Relaxed point defects in Bi2In3TlS9 (P21/m)

Each is one defect in a periodic cell, named by the atoms that it adds and removes. Nearby atoms may have rearranged, and its site needn't be the most stable one. Unless it was free, the lattice is the bulk crystal's, which may come from another functional.

One S vacancy (Bi12In18S53Tl6), relaxed in HSE06+D3(BJ):
89
Lattice="10.9749 0 0.0594 0 11.6807 0 -1.1414 0 15.9626" pbc="T T T"
S 9.915 2.933 0.927
S 9.915 10.695 0.927
S 9.941 6.814 0.98
In 7.894 0.973 1.263
S 6.314 2.915 1.299
In 7.924 4.834 1.333
S 6.35 6.814 1.26
In 7.924 8.794 1.333
S 6.314 10.712 1.299
S 2.743 2.877 1.364
S 2.76 6.814 1.372
S 2.743 10.751 1.364
Bi 0.841 0.973 1.64
Bi 0.934 4.866 1.706
Bi 0.934 8.761 1.706
Tl 4.971 6.814 3.308
Tl 4.834 2.469 3.353
Tl 4.834 11.158 3.353
S 9.124 0.973 3.467
S 9.119 4.855 3.523
S 9.119 8.773 3.523
S 3.834 4.721 4.198
S 3.834 8.906 4.198
S 0.773 2.884 4.994
S 0.739 6.814 4.974
S 0.773 10.743 4.994
In 9.134 2.889 5.105
In 9.106 6.814 5.117
In 9.134 10.738 5.105
S 6.614 2.856 5.471
S 6.592 6.814 5.46
S 6.614 10.771 5.471
In 5.183 4.832 6.423
In 5.183 8.795 6.423
In 5.467 0.973 6.722
Bi 1.082 0.973 6.842
Bi 1.085 4.868 6.756
Bi 1.085 8.759 6.756
S 9.414 0.973 7.004
S 9.433 4.853 6.98
S 9.433 8.774 6.98
S 3.656 2.805 7.221
S 3.593 6.814 7.221
S 3.656 10.822 7.221
S 6.283 4.847 8.704
S 6.283 8.78 8.704
S 6.383 0.973 8.977
S 0.476 2.929 9.017
S 0.455 6.814 8.997
S 0.476 10.699 9.017
Bi 8.818 2.921 9.226
Bi 8.808 6.814 9.206
Bi 8.818 10.707 9.226
In 4.715 6.814 9.485
In 4.68 2.947 9.551
In 4.68 10.68 9.551
S 3.257 0.973 10.509
S 3.244 4.882 10.486
S 3.244 8.745 10.486
In 0.752 0.973 10.914
In 0.733 4.874 10.894
In 0.733 8.754 10.894
S 9.152 0.973 11.026
S 9.113 4.88 11.011
S 9.113 8.748 11.011
S 6.04 2.94 11.816
S 6.046 6.814 11.776
S 6.04 10.687 11.816
S 0.767 2.932 12.497
S 0.758 6.814 12.495
S 0.767 10.696 12.497
Tl 4.749 0.973 12.702
Tl 4.727 4.885 12.697
Tl 4.727 8.742 12.697
Bi 8.825 2.932 14.311
Bi 8.825 10.696 14.311
Bi 8.82 6.814 14.367
S 7.046 0.973 14.664
S 7.024 4.882 14.718
S 7.024 8.745 14.718
S 3.458 0.973 14.79
In 1.821 2.922 14.76
S 3.46 4.873 14.795
In 1.806 6.814 14.763
S 3.46 8.754 14.795
In 1.821 10.706 14.76
S -0.144 0.973 15.027
S -0.103 4.861 15.087
S -0.103 8.767 15.087
